Relaxed surfaces of ZrMg2B4O10 (Pc)

Miller indices refer to the conventional cell with roughly a = 4.4 Å, b = 7.0 Å, c = 9.2 Å, beta = 90.5°. A slab's termination, or an adsorbate's site, needn't be the most stable one. Unless it was free, the lattice is the bulk crystal's, which may come from another functional.

A (010) slab (16 B, 8 Mg, 40 O and 4 Zr atoms), relaxed in r2SCAN:
68
Lattice="4.4134 0 0 0.0433 9.1416 0 0 0 28.7281" pbc="T T F"
O 1.5 8.302 7.253
B 2.142 7.371 7.883
O 1.502 6.035 8.137
O 3.117 1.482 8.309
Mg 0.125 9.11 8.389
O 3.489 4.73 8.481
O 3.402 7.431 8.472
B 2.192 4.966 8.648
Mg 4.308 2.96 8.888
B 2.375 1.231 9.418
O 1.035 1.498 9.568
O 1.429 4.258 9.618
Zr 4.404 6.321 9.856
O 1.165 7.898 9.886
O 2.924 0.357 10.416
O 3.29 2.855 10.56
B 2.312 3.819 10.836
B 2.016 8.467 10.928
O 3.02 5.091 11.176
O 2.981 7.399 11.397
Zr 4.351 1.518 11.885
O 1.383 3.373 11.876
O 0.962 6.2 11.94
O 1.125 8.991 11.921
B 2.379 6.209 12.002
Mg 4.428 4.698 12.773
O 3.44 3.077 13.23
Mg 4.415 7.784 13.199
O 3.351 0.417 13.299
B 2.036 3.128 13.288
O 2.994 6.035 13.332
O 1.386 1.866 13.673
O 1.486 4.232 14.112
B 2.303 0.829 14.192
B 2.325 5.399 14.536
O 1.508 8.803 14.616
O 1.408 6.437 15.056
O 2.972 1.464 15.396
O 3.373 4.987 15.429
B 2.058 7.699 15.44
Mg 4.393 3.213 15.53
O 3.462 7.647 15.498
Mg 4.406 0.127 15.955
B 2.358 1.639 16.726
O 0.941 1.629 16.788
O 1.103 4.42 16.808
Zr 4.373 6.089 16.844
O 1.405 7.944 16.852
O 2.96 2.829 17.331
O 2.999 0.52 17.552
B 1.995 3.896 17.801
B 2.334 8.389 17.892
O 3.311 7.425 18.168
O 2.946 4.927 18.312
O 1.143 3.328 18.842
Zr 4.383 1.75 18.872
O 1.451 8.829 19.11
O 1.057 6.069 19.16
B 2.397 5.802 19.31
Mg 4.33 7.531 19.841
B 2.171 0.395 20.08
O 3.467 0.159 20.247
O 3.38 2.861 20.256
Mg 0.104 4.539 20.34
O 3.139 6.052 20.42
O 1.481 1.465 20.592
B 2.121 2.8 20.845
O 1.478 3.731 21.475

A (130) slab (40 B, 20 Mg, 100 O and 10 Zr atoms), relaxed in r2SCAN with the first 56 atoms held:
170
Lattice="9.1417 0 0 -0.0627 14.9916 0 0 0 24.8372" pbc="T T F"
O 1.778 2.984 10.593
O 0.385 11.264 10.635
B 8.353 12.19 10.675
Mg 1.376 14.517 10.683
B 2.997 2.158 10.802
Mg 5.968 9.444 10.825
B 7.547 7.12 10.869
O 2.757 10.966 11.007
B 3.782 12.033 10.972
Mg 9.032 9.312 11.127
B 5.251 6.386 11.642
B 1.473 11.328 11.64
Zr 7.625 3.992 11.697
O 6.328 7.409 11.671
O 7.37 0.528 11.841
B 6.085 1.256 11.787
B 0.681 6.285 11.832
O 8.683 7.262 11.88
Zr 3.034 8.888 11.887
O 7.698 12.191 12.048
O 2.959 4.826 12.168
O 0.221 4.977 12.154
O 4.178 12.559 12.247
O 4.998 0.387 12.297
O 3.169 2.076 12.274
O 6.13 2.549 12.34
O 5.825 5.178 12.343
O 7.509 9.745 12.315
O 4.112 6.973 12.424
O 4.771 9.818 12.448
O 1.518 12.511 12.402
O 8.79 2.448 12.467
Mg 4.482 3.599 12.474
O 1.233 10.088 12.508
O 0.427 0.17 12.705
B 8.395 1.096 12.745
O 1.757 6.882 12.663
Mg 1.418 3.423 12.753
B 2.976 6.056 12.872
B 7.526 11.017 12.939
Mg 5.947 13.342 12.895
B 3.824 0.939 13.042
O 2.737 14.863 13.077
Mg 9.011 13.21 13.197
B 1.514 0.234 13.71
B 5.23 10.284 13.712
O 6.307 11.306 13.741
Zr 7.604 7.89 13.767
O 7.349 4.426 13.912
B 6.064 5.153 13.857
B 0.66 10.183 13.902
O 8.662 11.16 13.95
Zr 3.013 12.786 13.957
O 7.74 1.097 14.118
O 2.939 8.723 14.238
O 0.2 8.875 14.224
O 2.4 2.632 7.201
O 5.702 12.174 7.505
O 0.008 12.391 7.571
B 2.629 3.911 7.72
O 7.363 7.656 7.694
O 6.093 9.654 7.741
B 5.391 13.519 7.723
O 8.917 14.768 7.69
O 7.429 4.47 7.801
B 6.145 8.267 7.85
Zr 7.635 11.154 7.774
O 6.322 14.439 7.814
Mg 4.386 10.689 7.91
B 0.474 13.668 7.881
Zr 3.03 0.962 7.991
O 4.033 13.899 7.955
O 3.851 4.463 8.06
O 3.246 9.164 8.072
O 7.502 2.013 8.179
O 5.074 7.506 8.215
O 8.812 9.618 8.225
O 2.792 11.741 8.188
O 1.586 4.577 8.303
O 4.646 1.815 8.363
B 7.135 3.289 8.4
O 1.779 13.93 8.407
O 0.376 7.319 8.576
B 8.392 8.195 8.552
B 2.92 13.013 8.646
Mg 5.909 5.515 8.727
Mg 8.951 5.255 8.809
B 3.795 8.133 8.849
Mg 1.721 10.182 8.827
O 2.799 7.035 9.028
Zr 7.65 0.292 9.191
O 6.134 3.494 9.435
B 1.47 7.386 9.536
B 5.193 2.422 9.574
O 7.266 11.567 9.781
Zr 2.988 5.063 9.896
O 0.352 1.173 9.954
O 8.724 3.47 10.008
O 7.707 8.342 9.967
O 2.943 0.879 10.11
B 6.04 12.267 10.095
O 3.209 13.155 10.137
B 0.515 2.492 10.175
O 7.535 5.866 10.241
O 4.212 8.645 10.21
O 4.978 11.416 10.236
O 5.812 1.268 10.27
O 1.517 8.641 10.276
O 8.747 13.488 10.268
O 6.042 13.561 10.318
O 4.079 3.027 10.358
O 4.794 5.892 10.382
O 1.213 6.193 10.45
Mg 4.469 14.677 10.497
O 4.248 1.485 14.272
B 8.642 4.868 14.344
O 3.034 5.964 14.321
O 4.983 4.363 14.395
O 6.19 6.484 14.428
O 7.514 13.614 14.388
O 1.581 1.391 14.457
O 5.867 9.069 14.457
O 4.088 10.82 14.521
O 0.407 3.95 14.623
O 4.723 13.593 14.609
O 1.246 13.899 14.614
O 8.81 6.247 14.674
Mg 1.468 7.341 14.727
Mg 4.392 7.421 14.67
O 1.74 10.793 14.711
B 2.972 9.944 14.939
Mg 5.988 2.072 15.107
B 7.541 14.946 15.054
B 3.877 4.983 15.261
Mg 0.088 2.088 15.514
O 2.976 3.913 15.599
O 6.322 0.18 15.705
Zr 7.536 11.957 15.772
B 5.318 14.121 15.883
O 8.762 0.072 15.988
B 6.117 9.201 15.961
Zr 3.24 1.709 16.084
O 7.347 8.331 16.149
B 0.605 14.108 16.056
O 4.351 5.861 16.219
O 7.533 2.888 16.425
O 2.941 9.738 16.407
O 6.215 10.497 16.392
B 8.673 8.896 16.545
O 0.145 12.778 16.466
B 1.921 3.984 16.55
O 4.983 8.444 16.59
O 2.979 12.524 16.622
O 5.975 13.004 16.598
O 4.827 2.406 16.709
Mg 5.979 6.602 16.661
O 0.474 7.962 16.739
O 8.802 10.238 16.668
Mg 1.404 11.216 16.681
O 4.09 14.637 16.665
Mg 0.003 6.128 16.848
B 2.937 13.889 16.77
O 1.773 14.61 16.847
O 1.524 2.691 16.874
B 7.349 4.019 16.9
O 1.479 5.109 17.082
O 7.343 5.26 17.247
B 4.033 9.363 17.214
Mg 4.722 11.632 17.162
O 4.29 10.067 18.281

A (111) slab (24 B, 12 Mg, 60 O and 6 Zr atoms), relaxed in r2SCAN with the first 40 atoms held:
102
Lattice="8.3023 0 0 2.3692 9.8903 0 0 0 25.2387" pbc="T T F"
O 3.903 3.628 10.828
O 4.354 8.027 10.814
B 2.847 8.303 10.781
O 7.951 2.074 11.035
Mg 1.715 3.193 10.955
O 6.471 0.073 11.106
O 6.259 6.733 11.238
B 7.842 0.639 11.444
B 6.947 3.086 11.439
Mg 7.907 7.933 11.452
O 7.608 4.393 11.632
O 4.14 5.767 11.818
B 4.965 7.02 11.758
O 2.198 1.482 11.978
O 2.202 7.873 11.957
O 6.404 9.292 12.214
Mg 1.988 5.955 12.294
Mg 5.255 0.938 12.468
O 6.102 2.705 12.498
O 8.022 0.488 12.86
O 2.202 4.075 12.872
B 7.569 4.939 13.007
O 8.354 6.212 12.99
O 4.865 7.632 13.108
Zr 4.534 4.031 13.215
B 2.426 1.405 13.38
B 5.689 8.845 13.354
O 3.824 1.931 13.601
O 6.26 5.144 13.558
O 4.673 9.874 13.849
O 8.251 3.881 13.86
Zr 2.743 8.695 13.896
B 1.41 3.647 13.968
O 8.805 8.341 14.047
B 8.803 6.876 14.237
O 1.557 2.201 14.284
O 2.008 6.6 14.269
Mg 7.672 1.766 14.41
O 5.605 0.647 14.49
O 6.494 8.536 14.562
O 1.653 3.502 7.432
O 8.549 1.563 7.678
O 8.614 8.294 7.827
B 9.19 4.58 7.905
B 1.283 2.237 8.125
Mg 3.35 4.262 8.203
O 1.679 5.684 8.164
Mg 6.833 2.546 8.305
O 7.905 4.383 8.276
O 6.522 7.119 8.439
Mg 10.299 9.528 8.409
O 4.731 3.009 8.464
B 7.513 8.171 8.505
O 4.402 9.385 8.569
O 6.429 0.803 8.835
Mg 4.572 7.5 8.852
O 2.013 2.122 9.285
O 4.499 5.544 9.389
B 1.604 6.37 9.505
O 2.422 7.583 9.509
O 7.149 9.076 9.619
Zr 6.814 5.514 9.755
B 5.666 0.402 9.868
B 4.828 2.834 9.874
O 8.618 6.519 10.087
Zr 2.712 0.242 10.24
O 6.184 3.404 10.172
O 4.637 1.439 10.344
O 2.286 5.248 10.387
B 3.761 5.08 10.543
O 2.813 9.749 10.576
O 3.878 5.249 14.715
B 7.833 9.11 14.849
B 4.563 1.573 14.886
Mg 5.467 6.499 14.874
B 2.593 5.54 15.233
O 5.199 2.848 15.326
O 1.769 4.316 15.314
O 8.215 6.462 15.432
O 8.262 0.042 15.481
O 3.654 1.075 15.848
O 4.141 7.834 15.826
Mg 7.787 4.576 15.911
O 8.007 8.999 16.27
Zr 2.136 2.28 16.426
O 8.124 2.681 16.434
O 5.976 5.399 16.522
Mg 5.678 9.078 16.464
O 2.477 6.256 16.566
B 3.121 7.479 16.63
B 4.972 3.007 16.746
B 0.218 0.031 16.927
O 1.577 0.503 17.216
O 3.71 3.259 17.201
Zr 8.693 7.435 17.179
B 7.203 2.004 17.254
B 6.633 6.131 17.442
O 2.408 8.416 17.387
O 5.996 2.604 17.567
O 6.519 7.498 17.641
O 7.507 0.761 17.671
O 7.906 5.662 17.862

A (011) slab (16 B, 8 Mg, 40 O and 4 Zr atoms), relaxed in r2SCAN with the first 28 atoms held:
68
Lattice="4.4134 0 0 0.0433 11.5334 0 0 0 25.9914" pbc="T T F"
O 0.936 2.569 11.177
B 2.353 2.578 11.227
Mg 4.393 4.511 11.166
O 2.948 1.172 11.267
O 2.992 8.151 11.263
B 2.057 0.019 11.63
O 1.502 6.211 11.729
O 3.012 10.419 11.929
B 2.375 9.106 12.216
O 0.958 9.152 12.238
O 2.97 3.255 12.394
Mg 4.424 7.433 12.493
Mg 4.403 1.882 12.773
O 1.316 0.29 12.918
B 2.025 5.871 13.074
O 3.427 5.901 13.199
O 1.402 4.617 13.547
O 2.969 8.707 13.566
B 2.323 3.477 13.753
O 1.338 6.885 13.995
Zr 4.414 10.393 14
O 3.405 0.807 14.072
B 2.003 0.92 14.134
O 1.48 2.307 14.15
B 2.078 8.06 14.587
O 3.384 3.696 14.694
O 1.076 8.975 15.016
Zr 4.392 5.472 15.1
O 3.495 1.571 7.731
B 2.196 1.479 7.897
O 1.523 0.244 8.013
O 2.893 4.548 7.977
O 3.249 7.725 8.076
O 1.418 2.533 8.339
Zr 4.176 5.898 8.531
O 1.644 9.474 8.604
B 2.276 10.71 8.61
B 2.17 8.201 8.713
B 2.102 3.779 8.916
O 3.486 10.879 9.162
O 1.036 4.604 9.407
Zr 4.398 1.306 9.545
O 1.432 7.365 9.586
O 2.996 3.18 10.002
O 3.39 6.045 10.299
Mg 4.415 9.752 10.539
O 1.144 11.381 10.577
B 2.303 6.898 10.746
O 1.387 0.06 15.176
O 3.031 7.478 15.522
O 3.456 10.343 15.892
Mg 4.153 2.697 16.232
O 0.969 4.217 16.265
B 2.227 10.997 16.341
O 1.015 6.866 16.717
Mg 4.441 8.615 16.712
O 2.992 5.443 16.809
B 2.447 6.899 16.858
O 2.773 0.815 16.985
O 1.458 10.296 17.271
B 1.907 4.412 17.413
Mg 4.453 11.503 17.437
B 2.018 1.902 17.454
O 2.675 3.097 17.48
O 0.715 1.725 17.645
O 3.115 7.58 17.908
Mg 4.347 6.034 18.254
O 1.392 4.86 18.585

A (010) slab (32 B, 16 Mg, 80 O and 8 Zr atoms), relaxed in r2SCAN:
136
Lattice="8.8268 0 0 0.0433 9.1416 0 0 0 29.5262" pbc="T T F"
O 1.018 1.299 7.733
B 2.086 2.1 7.902
O 1.728 3.507 7.883
O 3.351 1.691 8.283
Mg 8.643 2.882 8.513
O 1.564 5.992 8.523
O 5.815 6.291 8.509
O 7.271 1.476 8.796
B 2.146 4.573 8.774
O 7.992 4.661 8.826
O 7.855 7.54 8.845
O 3.529 4.683 8.938
O 3.453 7.467 8.887
Mg 8.783 0.146 9.02
B 2.174 7.128 9.025
B 6.537 7.292 8.985
Mg 4.253 0.106 9.224
Mg 4.518 3.014 9.214
O 1.371 7.856 9.936
Zr 8.681 5.872 9.986
O 5.798 7.987 10.034
B 6.805 1.523 10.112
O 1.41 4.289 10.102
Zr 4.584 5.991 10.138
O 5.348 1.509 10.264
O 0.958 1.552 10.324
O 5.629 4.227 10.261
B 2.265 1.534 10.553
O 2.959 0.354 10.83
O 3.047 2.659 10.843
O 7.411 0.367 10.929
O 7.439 2.675 10.872
B 6.577 3.79 11.217
B 2.187 3.852 11.213
B 2.068 8.346 11.249
B 6.553 8.426 11.312
O 3.07 4.932 11.622
O 7.45 4.93 11.608
O 2.994 7.292 11.693
O 7.407 7.286 11.723
O 1.104 8.827 12.144
O 5.542 8.823 12.24
Zr 8.754 1.484 12.3
O 1.334 3.333 12.297
O 1.004 6.105 12.341
O 5.399 6.109 12.293
Zr 4.514 1.469 12.362
O 5.775 3.299 12.399
B 2.405 6.099 12.361
B 6.816 6.102 12.372
Mg 0.033 4.643 13.205
Mg 4.452 4.621 13.225
Mg 8.854 7.663 13.386
O 3.445 2.968 13.538
Mg 4.42 7.667 13.5
O 7.877 2.99 13.618
O 3.417 0.316 13.692
O 7.833 0.29 13.725
B 2.051 3.034 13.656
B 6.475 3.048 13.728
O 3.042 5.978 13.717
O 7.408 5.97 13.73
O 1.429 1.743 14.003
O 5.865 1.735 14.073
O 1.543 4.12 14.52
B 2.344 0.726 14.559
B 6.784 0.709 14.615
O 5.944 4.122 14.589
B 2.392 5.28 14.911
O 1.552 8.692 14.937
B 6.779 5.297 14.967
O 5.978 8.691 15.006
O 1.473 6.306 15.453
O 5.864 6.314 15.524
O 2.973 1.399 15.796
O 7.434 1.408 15.809
O 3.441 4.861 15.801
O 7.852 4.886 15.834
B 2.083 7.619 15.798
O 3.485 7.561 15.908
B 6.486 7.605 15.871
Mg 8.811 3.096 16.026
O 7.88 7.538 15.989
Mg 4.419 3.092 16.14
Mg 0.017 0.05 16.302
Mg 4.425 0.072 16.321
O 1.384 7.87 17.128
O 0.964 1.538 17.233
B 2.381 1.532 17.155
O 5.396 1.534 17.185
B 6.797 1.528 17.165
Zr 0.122 6.039 17.164
Zr 4.362 6.055 17.226
O 5.769 7.904 17.229
O 1.107 4.252 17.286
O 5.495 4.256 17.382
O 2.972 2.715 17.803
O 7.385 2.721 17.833
O 3.015 0.36 17.919
O 7.462 0.362 17.905
B 2.118 3.855 18.214
B 6.46 3.775 18.277
B 2.186 8.361 18.309
B 6.622 8.422 18.313
O 3.019 4.938 18.598
O 7.394 4.925 18.696
O 3.047 7.246 18.654
O 7.482 7.23 18.683
B 6.7 6.105 18.973
O 5.393 6.123 19.202
O 0.957 6.08 19.262
O 1.237 8.798 19.265
Zr 0.149 1.421 19.389
B 2.413 6.094 19.414
O 5.845 8.86 19.424
Zr 4.246 1.302 19.541
O 1.363 3.416 19.492
O 5.763 3.286 19.59
Mg 8.688 4.677 20.302
Mg 0.126 7.585 20.312
B 6.566 2.557 20.501
B 2.102 2.721 20.541
Mg 4.391 4.716 20.506
O 7.92 0.113 20.588
O 7.845 2.896 20.64
O 3.557 0.09 20.7
O 3.42 2.969 20.681
O 2.88 6.047 20.73
B 6.538 0.002 20.753
O 5.956 1.421 21.003
O 1.379 1.72 21.017
Mg 4.251 7.452 21.013
O 7.786 6.262 21.244
B 6.521 6.671 21.624
O 6.163 8.078 21.643
O 5.454 5.87 21.793
